Relaxed structures from a DFT study of Co on W's site beside a vacancy of S in free-standing monolayer 2H-WS2

They can include metastable forms and reference structures, such as a clean host or a free molecule. Learned potentials proposed many of the starting structures, and made any amorphous part.

A slab (CoS71W35, charge +2, net moment 1 μB), relaxed in r2SCAN+rVV10:
107
Lattice="19.0199 0 0 -9.5099 16.4717 0 0 0 19" pbc="T T F"
S 3.142 1.845 7.923
S 15.877 1.845 7.923
S -1.604 4.594 7.916
S 1.603 4.594 7.916
S -6.327 12.786 7.928
S -3.166 12.807 7.946
S 3.165 12.807 7.946
S 6.326 12.786 7.928
S 9.509 12.782 7.923
S -7.936 15.523 7.897
S 7.935 15.523 7.898
S -4.75 15.551 7.927
S 4.749 15.551 7.927
S 6.33 1.845 7.956
S 9.509 1.84 7.966
S 12.689 1.845 7.956
S 4.758 4.577 7.968
S 7.923 4.577 7.976
S 11.095 4.577 7.975
S 14.261 4.577 7.968
S -3.179 7.322 7.963
S -0.001 7.328 7.956
S 3.177 7.322 7.964
S 6.342 7.315 7.971
S 9.509 7.312 7.975
S 12.676 7.315 7.971
S 7.923 10.049 7.959
S 11.095 10.049 7.959
S -4.757 10.057 7.96
S -1.588 10.067 7.955
S 1.587 10.067 7.955
S 4.756 10.057 7.961
S -0.001 12.814 7.952
S -1.586 15.565 7.952
S 1.584 15.565 7.952
S -0.001 1.675 8.15
Co 9.51 16.185 9.32
W 6.326 0.01 9.507
W 9.509 0.005 9.52
W 12.692 0.01 9.506
W 4.727 2.739 9.519
W 7.918 2.744 9.532
W 11.101 2.744 9.531
W 14.291 2.739 9.519
W -1.558 2.823 9.46
W 1.557 2.822 9.46
W -3.166 5.489 9.528
W -0.001 5.474 9.501
W 3.164 5.489 9.529
W 6.335 5.49 9.539
W 9.509 5.486 9.541
W 12.683 5.489 9.538
W -1.588 8.239 9.52
W 1.587 8.239 9.52
W 4.757 8.233 9.532
W 7.924 8.232 9.535
W 11.094 8.231 9.535
W 14.261 8.233 9.531
W -3.173 10.984 9.518
W -0.001 10.983 9.517
W 3.172 10.984 9.518
W 6.344 10.978 9.518
W 9.509 10.976 9.513
W 12.674 10.978 9.518
W -7.914 13.72 9.47
W -4.762 13.723 9.498
W -1.589 13.731 9.513
W 1.587 13.731 9.513
W 4.76 13.723 9.498
W 7.913 13.72 9.47
W -6.356 16.463 9.463
W 6.355 16.463 9.462
S -8.023 15.638 10.929
S 8.022 15.638 10.929
S 3.056 1.829 11.035
S 15.963 1.829 11.035
S 9.509 12.835 11.046
S -4.786 15.562 11.049
S 4.785 15.562 11.049
S 6.314 1.824 11.083
S 9.509 1.826 11.092
S 12.704 1.824 11.083
S -1.55 4.561 11.081
S 1.548 4.56 11.081
S 4.742 4.564 11.09
S 7.92 4.569 11.102
S 11.099 4.568 11.101
S 14.276 4.564 11.089
S -3.165 7.322 11.09
S -0.001 7.313 11.073
S 3.164 7.322 11.09
S 6.338 7.321 11.102
S 9.509 7.319 11.103
S 12.681 7.321 11.102
S -4.758 10.073 11.086
S -1.586 10.071 11.083
S 1.585 10.071 11.083
S 4.756 10.073 11.087
S 7.927 10.073 11.089
S 11.092 10.073 11.089
S -6.352 12.828 11.065
S -3.178 12.82 11.075
S -0.001 12.818 11.077
S 3.177 12.82 11.074
S 6.351 12.828 11.065
S -1.597 15.561 11.075
S 1.596 15.561 11.075

A slab (CoS71W35, charge +2, net moment 3 μB), relaxed in r2SCAN+rVV10:
107
Lattice="19.0199 0 0 -9.5099 16.4717 0 0 0 19" pbc="T T F"
S 3.166 1.84 7.917
S 15.851 1.84 7.918
S -1.603 4.58 7.926
S 1.601 4.58 7.926
S -6.323 12.785 7.933
S 6.321 12.785 7.933
S 9.509 12.792 7.933
S -7.915 15.515 7.898
S -4.742 15.546 7.926
S 4.74 15.547 7.927
S 7.913 15.515 7.899
S 6.336 1.843 7.958
S 9.509 1.838 7.969
S 12.681 1.843 7.958
S 4.757 4.58 7.97
S 7.924 4.579 7.979
S 11.093 4.579 7.98
S 14.26 4.581 7.97
S -3.176 7.317 7.971
S -0.001 7.318 7.964
S 3.174 7.317 7.971
S 6.341 7.317 7.978
S 9.509 7.317 7.982
S 12.677 7.317 7.979
S -4.756 10.055 7.969
S -1.586 10.06 7.966
S 1.584 10.06 7.966
S 4.753 10.055 7.969
S 7.923 10.055 7.967
S 11.094 10.055 7.967
S -3.165 12.803 7.955
S -0.001 12.809 7.961
S 3.162 12.803 7.955
S -1.584 15.561 7.957
S 1.581 15.561 7.957
S -0.002 1.628 8.23
Co 9.508 16.102 9.329
W 3.179 0.008 9.464
W 6.33 0.004 9.508
W 9.508 0.005 9.523
W 12.688 0.005 9.509
W 15.838 0.008 9.464
W 4.74 2.745 9.518
W 7.919 2.744 9.532
W 11.099 2.744 9.532
W 14.277 2.745 9.518
W -1.592 2.795 9.463
W 1.589 2.795 9.462
W -3.165 5.486 9.533
W -0.001 5.469 9.511
W 3.162 5.485 9.532
W 6.337 5.489 9.54
W 9.508 5.489 9.543
W 12.681 5.489 9.54
W -1.588 8.229 9.528
W 1.586 8.229 9.527
W 4.755 8.231 9.536
W 7.923 8.235 9.539
W 11.094 8.235 9.539
W 14.262 8.231 9.537
W -3.171 10.978 9.525
W -0.001 10.979 9.525
W 3.169 10.978 9.525
W 6.341 10.979 9.523
W 9.509 10.981 9.518
W 12.677 10.979 9.523
W -7.902 13.724 9.475
W -4.76 13.722 9.503
W -1.588 13.728 9.518
W 1.586 13.728 9.518
W 4.757 13.722 9.503
W 7.9 13.724 9.475
S -8.003 15.634 10.933
S 8 15.634 10.933
S 3.089 1.824 11.046
S 15.928 1.824 11.047
S 9.509 12.844 11.047
S 6.319 1.824 11.082
S 9.508 1.827 11.091
S 12.698 1.825 11.082
S -1.56 4.546 11.083
S 1.558 4.546 11.083
S 4.744 4.565 11.091
S 7.92 4.569 11.1
S 11.097 4.569 11.1
S 14.273 4.565 11.091
S -3.167 7.314 11.094
S -0.001 7.302 11.079
S 3.164 7.314 11.094
S 6.337 7.32 11.101
S 9.509 7.322 11.102
S 12.68 7.32 11.102
S -4.757 10.07 11.089
S -1.586 10.063 11.087
S 1.583 10.063 11.087
S 4.755 10.07 11.089
S 7.927 10.077 11.09
S 11.091 10.077 11.09
S -6.348 12.828 11.07
S -3.178 12.818 11.076
S -0.001 12.816 11.08
S 3.175 12.818 11.076
S 6.346 12.828 11.071
S -4.78 15.561 11.054
S -1.596 15.561 11.076
S 1.594 15.561 11.076
S 4.777 15.561 11.054

A slab (CoS71W35, net moment 1 μB), relaxed in r2SCAN+rVV10:
107
Lattice="19.0199 0 0 -9.5099 16.4717 0 0 0 19" pbc="T T F"
S 3.167 1.846 7.915
S 15.853 1.845 7.914
S -1.597 4.576 7.919
S 1.597 4.576 7.92
S -6.32 12.785 7.933
S 6.318 12.784 7.933
S 9.51 12.794 7.933
S -7.907 15.52 7.892
S -4.732 15.546 7.92
S 4.731 15.545 7.92
S 7.905 15.518 7.891
S 6.338 1.845 7.958
S 9.509 1.84 7.973
S 12.681 1.845 7.957
S 4.759 4.583 7.97
S 7.925 4.58 7.983
S 11.094 4.58 7.983
S 14.26 4.583 7.969
S -3.174 7.317 7.968
S -0.001 7.327 7.953
S 3.173 7.317 7.969
S 6.341 7.318 7.981
S 9.509 7.317 7.986
S 12.678 7.318 7.981
S -4.753 10.055 7.969
S -1.586 10.064 7.962
S 1.584 10.064 7.962
S 4.751 10.054 7.97
S 7.923 10.054 7.97
S 11.096 10.055 7.97
S -3.161 12.804 7.954
S -0.001 12.811 7.959
S 3.16 12.803 7.954
S -1.58 15.562 7.957
S 1.579 15.562 7.956
S 0 1.595 8.177
Co 9.507 16.073 9.32
W -1.547 2.781 9.44
W 1.546 2.78 9.442
W 3.19 0.02 9.451
W 6.333 0.004 9.509
W 9.509 0.004 9.525
W 12.686 0.004 9.508
W 15.829 0.018 9.45
W 4.737 2.749 9.513
W 7.918 2.745 9.537
W 11.101 2.745 9.536
W 14.283 2.748 9.512
W -3.158 5.482 9.528
W -0.001 5.476 9.499
W 3.157 5.482 9.529
W 6.335 5.491 9.544
W 9.51 5.489 9.549
W 12.684 5.491 9.543
W -4.752 8.231 9.538
W -1.585 8.233 9.523
W 1.584 8.233 9.524
W 4.751 8.23 9.539
W 7.923 8.236 9.544
W 11.096 8.236 9.544
W -6.339 10.98 9.525
W -3.168 10.98 9.525
W -0.001 10.981 9.524
W 3.167 10.98 9.525
W 6.338 10.979 9.525
W 9.509 10.984 9.52
W -7.898 13.73 9.471
W -4.756 13.725 9.502
W -1.585 13.73 9.519
W 1.584 13.73 9.519
W 4.755 13.724 9.502
W 7.896 13.73 9.471
S -8.002 15.65 10.917
S 7.999 15.647 10.918
S 3.069 1.834 11.035
S 15.952 1.834 11.033
S 9.509 12.853 11.044
S 6.314 1.825 11.084
S 9.51 1.827 11.096
S 12.706 1.825 11.083
S -1.54 4.534 11.072
S 1.538 4.534 11.073
S 4.737 4.564 11.092
S 7.919 4.57 11.107
S 11.101 4.57 11.106
S 14.282 4.563 11.091
S -3.158 7.309 11.094
S -0.001 7.302 11.074
S 3.157 7.309 11.094
S 6.334 7.321 11.107
S 9.51 7.323 11.109
S 12.685 7.321 11.107
S -4.753 10.07 11.092
S -1.584 10.064 11.087
S 1.582 10.064 11.087
S 4.752 10.07 11.093
S 7.927 10.08 11.094
S 11.092 10.08 11.094
S -6.347 12.832 11.07
S -3.176 12.819 11.078
S -0.001 12.816 11.083
S 3.174 12.819 11.078
S 6.346 12.832 11.07
S -4.78 15.566 11.051
S -1.595 15.561 11.08
S 1.594 15.561 11.08
S 4.779 15.565 11.051

A slab (CoS71W35, net moment 1 μB), relaxed in r2SCAN+rVV10:
107
Lattice="19.0199 0 0 -9.5099 16.4717 0 0 0 19" pbc="T T F"
S 3.156 1.845 7.926
S 6.335 1.842 7.94
S 9.51 1.835 7.938
S 12.686 1.843 7.939
S 15.868 1.842 7.927
S -1.599 4.587 7.924
S 1.6 4.585 7.925
S 4.756 4.595 7.948
S 7.925 4.576 7.941
S 11.095 4.576 7.941
S 14.264 4.594 7.948
S -3.171 7.334 7.934
S 0 7.316 7.946
S 3.17 7.333 7.933
S 6.338 7.317 7.937
S 9.51 7.312 7.937
S 12.681 7.317 7.937
S 7.918 10.045 7.926
S 11.102 10.046 7.927
S -4.744 10.054 7.929
S -1.581 10.066 7.931
S 1.579 10.066 7.931
S 4.741 10.053 7.928
S -6.306 12.771 7.901
S -3.159 12.807 7.928
S -0.001 12.814 7.929
S 3.156 12.806 7.927
S 6.302 12.767 7.9
S 9.51 12.77 7.912
S -7.898 15.513 7.927
S -4.737 15.549 7.913
S 4.733 15.547 7.912
S 7.889 15.504 7.922
S -1.583 15.562 7.932
S 1.581 15.562 7.931
S -0.002 1.357 9.268
Co 9.502 15.763 9.402
W 3.224 0.017 9.474
W 6.337 -0.001 9.493
W 9.509 0.003 9.497
W 12.68 -0.001 9.492
W 15.793 0.009 9.472
W 7.925 2.747 9.502
W 11.095 2.747 9.502
W 1.658 2.846 9.514
W 4.749 2.76 9.502
W 14.272 2.759 9.502
W 17.365 2.851 9.514
W -3.175 5.525 9.513
W 0.001 5.478 9.505
W 3.174 5.526 9.512
W 6.344 5.496 9.505
W 9.51 5.488 9.503
W 12.676 5.495 9.506
W -4.753 8.237 9.501
W -1.588 8.244 9.5
W 1.588 8.244 9.5
W 4.751 8.236 9.5
W 7.924 8.228 9.497
W 11.096 8.228 9.497
W -6.328 10.964 9.488
W -3.165 10.978 9.493
W -0.001 10.985 9.495
W 3.163 10.977 9.493
W 6.325 10.962 9.488
W 9.509 10.957 9.482
W -7.871 13.671 9.463
W -4.754 13.715 9.483
W -1.582 13.73 9.493
W 1.58 13.729 9.492
W 4.75 13.713 9.482
W 7.868 13.665 9.462
S 9.51 12.791 11.024
S 7.945 15.543 10.956
S -7.956 15.553 10.951
S 3.154 1.824 11.065
S 6.335 1.833 11.059
S 9.51 1.83 11.063
S 12.686 1.833 11.059
S 15.87 1.82 11.063
S -1.587 4.604 11.1
S 1.588 4.601 11.099
S 4.759 4.59 11.066
S 7.927 4.574 11.067
S 11.093 4.574 11.067
S 14.261 4.589 11.067
S -3.172 7.344 11.074
S 0 7.323 11.057
S 3.171 7.344 11.074
S 6.341 7.325 11.065
S 9.51 7.319 11.063
S 12.679 7.324 11.066
S -4.749 10.066 11.06
S -1.582 10.073 11.061
S 1.58 10.073 11.061
S 4.747 10.064 11.059
S 7.922 10.059 11.052
S 11.096 10.06 11.052
S -6.324 12.79 11.056
S -3.168 12.812 11.051
S -0.001 12.816 11.057
S 3.165 12.811 11.051
S 6.32 12.787 11.055
S -4.756 15.546 11.054
S 4.752 15.544 11.052
S -1.588 15.559 11.058
S 1.586 15.559 11.057

A slab (CoS71W35, net moment 3 μB), relaxed in r2SCAN+rVV10:
107
Lattice="19.0199 0 0 -9.5099 16.4717 0 0 0 19" pbc="T T F"
S 3.194 1.814 7.912
S 6.352 1.833 7.93
S 9.509 1.829 7.927
S 12.666 1.833 7.928
S 15.824 1.814 7.909
S -1.6 4.594 7.908
S 1.6 4.592 7.91
S 4.765 4.589 7.939
S 7.928 4.577 7.929
S 11.09 4.578 7.928
S 14.253 4.59 7.936
S -3.176 7.338 7.925
S 0 7.309 7.947
S 3.175 7.337 7.926
S 6.343 7.325 7.929
S 9.509 7.322 7.929
S 12.676 7.326 7.929
S -4.751 10.065 7.929
S -1.582 10.064 7.93
S 1.581 10.063 7.93
S 4.75 10.064 7.929
S 7.923 10.064 7.93
S 11.096 10.064 7.93
S -6.32 12.792 7.921
S -3.162 12.805 7.931
S -0.001 12.809 7.929
S 3.161 12.805 7.93
S 6.32 12.792 7.92
S 9.51 12.802 7.941
S -4.739 15.541 7.929
S 4.737 15.541 7.926
S -1.583 15.555 7.93
S 1.581 15.555 7.929
S -7.926 15.552 7.982
S 7.927 15.553 7.982
W 3.23 0.004 9.501
W 6.347 0 9.496
W 9.509 0 9.492
W 12.672 0 9.493
W 15.789 0.004 9.498
S -0.002 1.489 9.505
W 4.78 2.747 9.498
W 7.932 2.745 9.493
W 11.086 2.745 9.492
W 14.239 2.748 9.495
W 1.77 2.852 9.504
W 17.248 2.854 9.501
W -3.184 5.527 9.497
W -0.001 5.464 9.5
W 3.182 5.526 9.499
W 6.349 5.498 9.494
W 9.509 5.493 9.492
W 12.669 5.498 9.493
W -4.757 8.241 9.494
W -1.592 8.239 9.496
W 1.591 8.239 9.496
W 4.756 8.241 9.495
W 7.925 8.237 9.493
W 11.094 8.237 9.492
W -6.333 10.973 9.494
W -3.165 10.977 9.494
W -0.001 10.98 9.494
W 3.164 10.977 9.494
W 6.332 10.973 9.494
W 9.509 10.972 9.494
W -7.876 13.694 9.497
W -4.747 13.712 9.496
W -1.581 13.724 9.493
W 1.58 13.724 9.493
W 4.747 13.712 9.494
W 7.876 13.695 9.496
Co 9.511 15.852 9.499
S -0.001 7.313 11.048
S -7.927 15.549 11.018
S 7.926 15.551 11.016
S 3.198 1.813 11.091
S 6.356 1.832 11.062
S 9.51 1.829 11.057
S 12.663 1.832 11.059
S 15.82 1.813 11.088
S -1.603 4.596 11.091
S 1.601 4.597 11.092
S 4.769 4.591 11.055
S 7.93 4.578 11.056
S 11.089 4.577 11.056
S 14.25 4.591 11.053
S -3.178 7.34 11.066
S 3.176 7.341 11.067
S 6.344 7.326 11.058
S 9.509 7.322 11.055
S 12.675 7.326 11.057
S -4.75 10.064 11.059
S -1.582 10.065 11.059
S 1.581 10.066 11.059
S 4.749 10.065 11.059
S 7.923 10.062 11.057
S 11.096 10.062 11.057
S -6.319 12.79 11.071
S -3.16 12.804 11.058
S 0 12.81 11.057
S 3.16 12.805 11.057
S 6.318 12.791 11.07
S 9.509 12.8 11.051
S -4.734 15.539 11.067
S 4.734 15.539 11.064
S -1.581 15.555 11.057
S 1.581 15.555 11.056

A slab (CoS71W35, net moment 3 μB), relaxed in r2SCAN+rVV10:
107
Lattice="19.0199 0 0 -9.5099 16.4717 0 0 0 19" pbc="T T F"
S 3.173 1.836 7.917
S 15.846 1.836 7.916
S -1.599 4.565 7.927
S 1.599 4.565 7.927
S -7.878 15.523 7.889
S -4.728 15.55 7.942
S 4.727 15.549 7.941
S 7.877 15.523 7.887
S 0 1.693 8.046
S 6.341 1.842 7.965
S 9.51 1.839 7.977
S 12.678 1.842 7.965
S 4.76 4.58 7.973
S 7.926 4.584 7.985
S 11.093 4.584 7.985
S 14.26 4.58 7.973
S -3.173 7.313 7.975
S 0 7.315 7.965
S 3.173 7.312 7.975
S 6.342 7.324 7.986
S 9.51 7.327 7.99
S 12.677 7.324 7.986
S -4.752 10.057 7.979
S -1.584 10.057 7.973
S 1.584 10.057 7.973
S 4.752 10.057 7.979
S 7.926 10.07 7.978
S 11.093 10.07 7.979
S -6.316 12.792 7.953
S -3.158 12.801 7.964
S 0 12.804 7.969
S 3.158 12.801 7.964
S 6.316 12.792 7.953
S 9.51 12.833 7.955
S -1.577 15.557 7.964
S 1.577 15.557 7.964
W -1.556 2.745 9.442
W 1.556 2.744 9.443
Co 9.511 16.379 9.367
W 3.177 0.01 9.474
W 6.344 0.004 9.518
W 9.51 0.002 9.532
W 12.676 0.004 9.518
W 15.842 0.01 9.472
W 4.739 2.745 9.521
W 7.921 2.748 9.54
W 11.099 2.748 9.54
W 14.281 2.745 9.52
W -3.16 5.474 9.531
W 0 5.461 9.507
W 3.16 5.474 9.532
W 6.337 5.492 9.546
W 12.683 5.492 9.546
W -4.751 8.23 9.545
W -1.584 8.223 9.533
W 1.583 8.223 9.533
W 4.751 8.23 9.545
W 7.924 8.245 9.549
W 11.095 8.245 9.549
W -6.338 10.984 9.536
W -3.166 10.977 9.536
W 0 10.974 9.535
W 3.165 10.977 9.536
W 6.337 10.984 9.536
W 9.51 11.006 9.53
W -4.746 13.725 9.516
W -1.583 13.725 9.529
W 1.583 13.725 9.529
W 4.745 13.725 9.515
W -7.891 13.761 9.489
W 7.891 13.761 9.489
W 9.51 5.495 9.551
S 3.088 1.824 11.045
S 15.932 1.824 11.044
S -7.952 15.636 10.991
S 7.953 15.636 10.989
S 6.32 1.828 11.089
S 9.51 1.83 11.1
S 12.7 1.828 11.089
S -1.547 4.511 11.065
S 1.546 4.511 11.066
S 4.741 4.563 11.096
S 7.921 4.574 11.109
S 11.099 4.574 11.109
S 14.279 4.563 11.096
S -3.159 7.302 11.1
S 0 7.289 11.084
S 3.159 7.302 11.1
S 6.337 7.323 11.111
S 9.51 7.329 11.113
S 12.683 7.323 11.111
S -4.752 10.068 11.101
S -1.583 10.056 11.097
S 1.582 10.056 11.097
S 4.752 10.068 11.101
S 7.93 10.09 11.102
S 11.09 10.09 11.102
S -6.34 12.834 11.079
S -3.17 12.815 11.091
S 0 12.81 11.094
S 3.169 12.815 11.091
S 6.339 12.834 11.079
S 9.51 12.881 11.052
S -4.765 15.568 11.061
S -1.589 15.559 11.09
S 1.589 15.559 11.09
S 4.765 15.568 11.061

A slab (CoS71W35, charge +1), relaxed in r2SCAN+rVV10:
107
Lattice="19.0199 0 0 -9.5099 16.4717 0 0 0 19" pbc="T T F"
S 3.145 1.844 7.92
S 15.874 1.843 7.92
S -1.598 4.592 7.901
S 1.597 4.593 7.9
S -0.001 7.338 7.944
S -6.325 12.786 7.931
S 6.324 12.786 7.931
S 9.509 12.784 7.925
S -7.928 15.524 7.893
S -4.741 15.548 7.921
S 4.74 15.547 7.921
S 7.927 15.523 7.892
S 6.333 1.844 7.955
S 9.509 1.84 7.972
S 12.686 1.844 7.955
S 4.758 4.577 7.966
S 7.924 4.577 7.981
S 11.095 4.577 7.981
S 14.26 4.576 7.966
S -3.177 7.32 7.962
S 3.176 7.32 7.962
S 6.341 7.315 7.976
S 9.509 7.312 7.982
S 12.677 7.315 7.976
S 7.923 10.049 7.965
S 11.095 10.049 7.965
S -4.756 10.056 7.965
S -1.588 10.07 7.956
S 1.586 10.07 7.956
S 4.754 10.056 7.965
S -3.165 12.808 7.95
S -0.001 12.815 7.956
S 3.163 12.807 7.95
S -1.583 15.565 7.956
S 1.582 15.565 7.956
S -0.001 1.645 8.107
Co 9.509 16.168 9.308
W -1.522 2.815 9.43
W 1.52 2.816 9.429
W 6.327 0.009 9.507
W 9.509 0.005 9.525
W 12.691 0.008 9.507
W 4.728 2.743 9.511
W 7.915 2.743 9.536
W 11.104 2.743 9.536
W 14.29 2.742 9.511
W -3.157 5.481 9.522
W -0.001 5.48 9.485
W 3.155 5.481 9.522
W 6.333 5.489 9.541
W 9.509 5.486 9.547
W 12.685 5.489 9.54
W -1.588 8.238 9.516
W 1.586 8.238 9.516
W 4.753 8.23 9.534
W 7.923 8.232 9.541
W 11.095 8.231 9.541
W 14.265 8.231 9.534
W -3.172 10.983 9.521
W -0.001 10.984 9.519
W 3.17 10.983 9.521
W 6.342 10.979 9.522
W 9.509 10.979 9.517
W 12.676 10.979 9.521
W -7.913 13.725 9.468
W -4.761 13.726 9.5
W -1.588 13.732 9.517
W 1.586 13.732 9.517
W 4.759 13.725 9.5
W 7.911 13.725 9.468
W -6.345 16.47 9.451
W 6.344 16.469 9.451
S -8.021 15.653 10.914
S 8.02 15.652 10.914
S 3.035 1.839 11.02
S 15.983 1.838 11.02
S 9.509 12.843 11.045
S -4.788 15.567 11.049
S 4.787 15.566 11.048
S 6.307 1.825 11.084
S 9.509 1.827 11.095
S 12.712 1.825 11.084
S -1.532 4.547 11.07
S 1.53 4.547 11.07
S 4.733 4.56 11.088
S 7.916 4.568 11.105
S 11.102 4.568 11.105
S 14.286 4.559 11.087
S -3.159 7.311 11.087
S -0.001 7.307 11.064
S 3.157 7.311 11.088
S 6.333 7.319 11.105
S 9.509 7.319 11.108
S 12.685 7.319 11.105
S -4.756 10.071 11.089
S -1.585 10.067 11.082
S 1.583 10.067 11.082
S 4.754 10.071 11.089
S 7.926 10.075 11.092
S 11.092 10.075 11.092
S -6.353 12.833 11.066
S -3.179 12.821 11.076
S -0.001 12.818 11.08
S 3.177 12.821 11.076
S 6.352 12.832 11.066
S -1.599 15.563 11.078
S 1.597 15.563 11.078

A slab (CoS71W35, charge +1, net moment 2 μB), relaxed in r2SCAN+rVV10:
107
Lattice="19.0199 0 0 -9.5099 16.4717 0 0 0 19" pbc="T T F"
S 3.165 1.841 7.916
S 15.854 1.841 7.916
S -1.602 4.584 7.926
S 1.601 4.583 7.927
S -6.322 12.785 7.931
S -3.163 12.803 7.949
S 3.162 12.803 7.95
S 6.321 12.785 7.931
S 9.509 12.791 7.931
S -7.915 15.517 7.898
S -4.741 15.547 7.925
S 4.74 15.547 7.924
S 7.915 15.518 7.899
S 6.336 1.845 7.954
S 9.509 1.839 7.963
S 12.682 1.845 7.953
S 4.758 4.582 7.966
S 7.925 4.58 7.973
S 11.094 4.58 7.973
S 14.261 4.582 7.966
S -3.175 7.319 7.967
S 0 7.32 7.962
S 3.174 7.319 7.967
S 6.341 7.318 7.973
S 9.509 7.317 7.975
S 12.677 7.318 7.973
S -4.754 10.056 7.964
S -1.585 10.062 7.961
S 1.584 10.062 7.961
S 4.753 10.056 7.964
S 7.923 10.054 7.962
S 11.095 10.054 7.962
S 0 12.809 7.955
S -1.582 15.561 7.951
S 1.581 15.561 7.951
S -0.001 1.632 8.215
Co 9.51 16.107 9.33
W 3.18 0.007 9.462
W 6.333 0.006 9.506
W 9.509 0.004 9.519
W 12.686 0.006 9.505
W 15.838 0.007 9.462
W 4.739 2.745 9.516
W 7.92 2.745 9.529
W 11.098 2.746 9.528
W 14.28 2.746 9.515
W -1.586 2.797 9.462
W 1.585 2.796 9.463
W -3.167 5.488 9.531
W -0.001 5.472 9.512
W 3.165 5.488 9.531
W 6.338 5.491 9.537
W 9.509 5.49 9.539
W 12.681 5.491 9.537
W -1.587 8.233 9.526
W 1.585 8.232 9.526
W 4.755 8.232 9.534
W 7.924 8.235 9.536
W 11.095 8.235 9.536
W 14.264 8.233 9.534
W -3.17 10.98 9.522
W 0 10.98 9.522
W 3.169 10.98 9.522
W 6.341 10.979 9.521
W 9.509 10.981 9.516
W 12.678 10.978 9.521
W -7.901 13.724 9.474
W -4.757 13.722 9.5
W -1.586 13.729 9.514
W 1.585 13.729 9.514
W 4.756 13.722 9.5
W 7.9 13.724 9.474
S -8.002 15.635 10.932
S 8.001 15.636 10.932
S 3.089 1.825 11.044
S 15.93 1.825 11.044
S 9.51 12.843 11.046
S 6.322 1.826 11.08
S 9.509 1.827 11.089
S 12.697 1.826 11.08
S -1.56 4.549 11.082
S 1.558 4.549 11.082
S 4.747 4.567 11.09
S 7.922 4.57 11.099
S 11.097 4.57 11.099
S 14.272 4.567 11.09
S -3.166 7.317 11.094
S -0.001 7.308 11.081
S 3.165 7.317 11.094
S 6.338 7.321 11.101
S 9.509 7.321 11.102
S 12.681 7.321 11.101
S -4.756 10.071 11.089
S -1.585 10.066 11.086
S 1.584 10.066 11.087
S 4.755 10.071 11.089
S 7.927 10.076 11.089
S 11.092 10.076 11.089
S -6.346 12.827 11.069
S -3.175 12.818 11.076
S 0 12.816 11.079
S 3.174 12.818 11.076
S 6.345 12.827 11.069
S -4.776 15.56 11.051
S -1.594 15.561 11.075
S 1.593 15.561 11.075
S 4.775 15.561 11.051

A slab (CoS71W35, charge +1, net moment 2 μB), relaxed in HSE06:
107
Lattice="18.9535 0 0 -9.4768 16.4142 0 0 0 19" pbc="T T F"
S 3.157 1.832 7.923
S 15.795 1.832 7.924
S -1.602 4.58 7.93
S 1.601 4.58 7.93
S -6.296 12.736 7.938
S 6.297 12.737 7.939
S 9.477 12.744 7.939
S -7.876 15.457 7.901
S -4.716 15.489 7.931
S 4.716 15.489 7.931
S 7.877 15.459 7.902
S 6.317 1.838 7.958
S 9.477 1.832 7.968
S 12.636 1.839 7.958
S 4.743 4.568 7.971
S 7.898 4.565 7.978
S 11.055 4.565 7.978
S 14.21 4.569 7.972
S -3.165 7.298 7.974
S 0 7.299 7.97
S 3.165 7.298 7.973
S 6.32 7.294 7.979
S 9.476 7.292 7.981
S 12.633 7.294 7.979
S -4.736 10.021 7.971
S -1.579 10.028 7.968
S 1.579 10.028 7.968
S 4.736 10.021 7.971
S 7.896 10.019 7.969
S 11.057 10.019 7.969
S -3.149 12.757 7.956
S 0 12.764 7.962
S 3.149 12.757 7.957
S -1.574 15.505 7.957
S 1.574 15.505 7.957
S -0.001 1.641 8.237
Co 9.478 16.026 9.334
W 6.315 0.006 9.506
W 9.477 0.004 9.52
W 12.639 0.006 9.507
W 4.726 2.737 9.514
W 7.894 2.737 9.529
W 11.059 2.737 9.529
W 14.227 2.738 9.515
W -1.589 2.804 9.461
W 1.588 2.804 9.461
W -3.158 5.475 9.534
W 0 5.459 9.515
W 3.158 5.475 9.533
W 6.317 5.472 9.538
W 9.476 5.471 9.54
W 12.636 5.473 9.538
W -1.581 8.207 9.529
W 1.581 8.206 9.529
W 4.739 8.206 9.536
W 7.897 8.206 9.538
W 11.056 8.206 9.538
W 14.214 8.206 9.536
W -6.317 10.938 9.524
W -3.158 10.941 9.525
W 0 10.943 9.525
W 3.157 10.941 9.525
W 6.317 10.938 9.524
W 9.477 10.941 9.519
W -7.871 13.669 9.477
W -4.736 13.672 9.503
W -1.579 13.68 9.517
W 1.579 13.681 9.517
W 4.737 13.673 9.503
W 7.872 13.67 9.477
W -6.302 16.411 9.463
W 6.301 16.412 9.463
S -7.96 15.573 10.934
S 7.96 15.575 10.934
S 3.085 1.818 11.038
S 15.868 1.818 11.039
S 9.477 12.795 11.046
S -4.752 15.505 11.049
S 4.752 15.505 11.049
S 6.302 1.82 11.076
S 9.476 1.822 11.085
S 12.651 1.821 11.076
S -1.559 4.545 11.082
S 1.559 4.544 11.082
S 4.732 4.551 11.086
S 7.895 4.554 11.095
S 11.058 4.555 11.095
S 14.22 4.552 11.087
S -3.156 7.296 11.094
S 0 7.286 11.079
S 3.156 7.296 11.093
S 6.317 7.296 11.099
S 9.476 7.295 11.099
S 12.636 7.296 11.099
S -4.738 10.036 11.088
S -1.579 10.033 11.086
S 1.578 10.032 11.086
S 4.738 10.036 11.088
S 7.899 10.039 11.087
S 11.054 10.039 11.087
S -6.32 12.778 11.068
S -3.161 12.773 11.075
S 0 12.772 11.078
S 3.161 12.773 11.075
S 6.32 12.779 11.068
S -1.586 15.507 11.073
S 1.586 15.507 11.073
